Relaxed surfaces of PtCo2 (P-3m1)

Miller indices refer to the conventional cell with roughly a = 2.6 Å, c = 6.2 Å. A slab's termination, or an adsorbate's site, needn't be the most stable one. Unless it was free, the lattice is the bulk crystal's, which may come from another functional.

A (0001) slab (6 Co and 3 Pt atoms, net moment 12.1 μB), relaxed in r2SCAN with the first 3 atoms held:
9
Lattice="2.6379 0 0 -1.3189 2.2845 0 0 0 30.811" pbc="T T F"
Co 0 1.523 13.373
Co 1.319 0.761 15.241
Pt 0 0 17.438
Co 0 1.523 7.153
Co 1.319 0.761 8.971
Pt 0 0 11.172
Co 0 1.523 19.636
Co 1.319 0.761 21.525
Pt 0 0 23.665

A (01-11) slab (10 Co and 5 Pt atoms, net moment 20.7 μB), relaxed in r2SCAN:
15
Lattice="2.6379 0 0 -1.3189 6.6663 0 0 0 22.8796" pbc="T T F"
Pt 0.001 0.151 7.007
Co 1.322 2.508 7.318
Co 0.013 4.6 7.391
Pt 1.319 0.797 9.258
Co 0 3.135 9.275
Co 1.313 5.178 9.387
Pt 0 1.566 11.44
Co 1.319 3.887 11.398
Co 0 5.911 11.482
Co 0.005 4.62 13.492
Pt 1.319 2.335 13.622
Co 1.319 6.663 13.605
Co 1.306 5.197 15.489
Co 1.315 0.623 15.561
Pt -0.001 2.981 15.872

A (10-12) slab (24 Co and 12 Pt atoms, net moment 50 μB), relaxed in r2SCAN:
36
Lattice="5.2757 0 0 0 7.7522 0 0 0 23.5768" pbc="T T F"
Co 1.178 7.61 7.134
Co 3.815 7.61 7.134
Pt 2.496 5.448 7.157
Pt 5.134 5.448 7.157
Co 2.496 1.855 7.407
Co 5.134 1.855 7.407
Pt 1.178 3.636 8.765
Pt 3.815 3.636 8.765
Co 1.178 0.885 9.192
Co 3.815 0.885 9.192
Co 1.178 6.222 9.219
Co 3.815 6.222 9.219
Pt 2.496 2.39 10.825
Pt 5.134 2.39 10.825
Co 2.496 4.978 10.855
Co 5.134 4.978 10.855
Co 2.496 7.395 10.859
Co 5.134 7.395 10.859
Pt 1.178 0.989 12.726
Pt 3.815 0.989 12.726
Co 1.178 3.737 12.692
Co 3.815 3.737 12.692
Co 1.178 6.154 12.696
Co 3.815 6.154 12.696
Co 2.496 4.911 14.332
Co 5.134 4.911 14.332
Co 2.496 2.495 14.359
Co 5.134 2.495 14.359
Pt 2.496 7.496 14.785
Pt 5.134 7.496 14.785
Co 1.178 1.525 16.144
Co 3.815 1.525 16.144
Co 2.496 3.522 16.417
Co 5.134 3.522 16.417
Pt 1.178 5.684 16.393
Pt 3.815 5.684 16.393
